Relaxed structures from a DFT study of the reaction H* + H* → H2(g) (recombinative desorption) at the two atoms of one dimer (Ge-H and Ge-H) on H-covered Si(001)-2×1, with its top three layers of Ge

They can include metastable forms and reference structures, such as a clean host or a free molecule. Learned potentials proposed many of the starting structures, and made any amorphous part.

A slab (Ge48H48Si64), relaxed in r2SCAN+rVV10 with the first 64 atoms held:
160
Lattice="15.3748 0 0 0 15.3748 0 0 0 25" pbc="T T F"
H 1.922 0.789 6
H 5.766 0.789 6
H 9.609 0.789 6
H 13.453 0.789 6
H 1.922 3.055 6
H 5.766 3.055 6
H 9.609 3.055 6
H 13.453 3.055 6
H 1.922 4.633 6
H 5.766 4.633 6
H 9.609 4.633 6
H 13.453 4.633 6
H 1.922 6.899 6
H 5.766 6.899 6
H 9.609 6.899 6
H 13.453 6.899 6
H 1.922 8.476 6
H 5.766 8.476 6
H 9.609 8.476 6
H 13.453 8.476 6
H 1.922 10.742 6
H 5.766 10.742 6
H 9.609 10.742 6
H 13.453 10.742 6
H 1.922 12.32 6
H 5.766 12.32 6
H 9.609 12.32 6
H 13.453 12.32 6
H 1.922 14.586 6
H 5.766 14.586 6
H 9.609 14.586 6
H 13.453 14.586 6
Si 1.922 1.922 6.968
Si 5.766 1.922 6.968
Si 9.609 1.922 6.968
Si 13.453 1.922 6.968
Si 1.922 5.766 6.968
Si 5.766 5.766 6.968
Si 9.609 5.766 6.968
Si 13.453 5.766 6.968
Si 1.922 9.609 6.968
Si 5.766 9.609 6.968
Si 9.609 9.609 6.968
Si 13.453 9.609 6.968
Si 1.922 13.453 6.968
Si 5.766 13.453 6.968
Si 9.609 13.453 6.968
Si 13.453 13.453 6.968
Si 0 1.922 8.327
Si 3.844 1.922 8.327
Si 7.687 1.922 8.327
Si 11.531 1.922 8.327
Si 0 5.766 8.327
Si 3.844 5.766 8.327
Si 7.687 5.766 8.327
Si 11.531 5.766 8.327
Si 0 9.609 8.327
Si 3.844 9.609 8.327
Si 7.687 9.609 8.327
Si 11.531 9.609 8.327
Si 0 13.453 8.327
Si 3.844 13.453 8.327
Si 7.687 13.453 8.327
Si 11.531 13.453 8.327
Si 3.868 0 9.685
Si 7.663 0 9.685
Si 11.555 0 9.685
Si 15.351 0 9.685
Si 3.868 3.844 9.685
Si 7.663 3.844 9.685
Si 11.555 3.844 9.685
Si 15.351 3.844 9.685
Si 3.868 7.687 9.685
Si 7.663 7.687 9.685
Si 11.555 7.687 9.685
Si 15.351 7.688 9.685
Si 3.868 11.531 9.685
Si 7.663 11.531 9.685
Si 11.555 11.531 9.685
Si 15.351 11.531 9.685
Si 1.922 0 10.972
Si 9.609 0 10.971
Si 1.922 3.844 10.972
Si 9.609 3.844 10.971
Si 1.922 7.687 10.971
Si 9.609 7.687 10.972
Si 1.922 11.531 10.972
Si 9.609 11.531 10.971
Si 5.766 0 11.104
Si 13.453 0 11.103
Si 5.766 3.844 11.103
Si 13.453 3.844 11.104
Si 5.766 7.687 11.103
Si 13.453 7.688 11.103
Si 5.766 11.531 11.103
Si 13.453 11.531 11.103
Ge 1.922 1.922 12.33
Ge 9.609 1.922 12.331
Ge 1.922 5.766 12.331
Ge 9.609 5.766 12.33
Ge 1.922 9.609 12.33
Ge 9.609 9.609 12.331
Ge 1.922 13.453 12.331
Ge 9.61 13.453 12.33
Ge 5.765 1.922 12.542
Ge 13.453 1.922 12.542
Ge 5.766 5.765 12.542
Ge 13.453 5.766 12.542
Ge 5.765 9.609 12.542
Ge 13.453 9.61 12.542
Ge 5.766 13.453 12.542
Ge 13.453 13.453 12.542
Ge 0.087 1.922 13.901
Ge 3.756 1.922 13.901
Ge 7.774 1.922 13.902
Ge 11.443 1.922 13.901
Ge 0.087 5.765 13.901
Ge 3.756 5.766 13.902
Ge 7.775 5.766 13.902
Ge 11.444 5.766 13.901
Ge 0.087 9.609 13.901
Ge 3.756 9.61 13.9
Ge 7.774 9.609 13.901
Ge 11.443 9.609 13.902
Ge 0.087 13.453 13.902
Ge 3.757 13.453 13.902
Ge 7.775 13.453 13.9
Ge 11.444 13.453 13.902
Ge 0.684 0.001 15.219
Ge 3.16 0.001 15.219
Ge 8.37 0 15.219
Ge 10.847 0 15.219
Ge 0.682 3.844 15.218
Ge 3.159 3.844 15.218
Ge 8.372 3.844 15.219
Ge 10.848 3.844 15.218
Ge 0.684 7.687 15.218
Ge 3.16 7.688 15.218
Ge 8.37 7.688 15.219
Ge 10.847 7.687 15.219
Ge 0.684 11.531 15.219
Ge 3.161 11.531 15.218
Ge 8.371 11.532 15.217
Ge 10.846 11.531 15.218
H 0.092 0.001 16.636
H 3.752 0.001 16.636
H 11.437 0.001 16.636
H 0.09 3.844 16.634
H 3.75 3.844 16.636
H 7.781 3.845 16.637
H 11.44 3.844 16.635
H 0.093 7.688 16.635
H 3.751 7.689 16.635
H 7.78 7.687 16.637
H 11.438 7.687 16.637
H 0.092 11.53 16.636
H 3.752 11.531 16.635
H 7.779 11.533 16.635
H 11.437 11.531 16.636
H 7.779 15.373 16.636
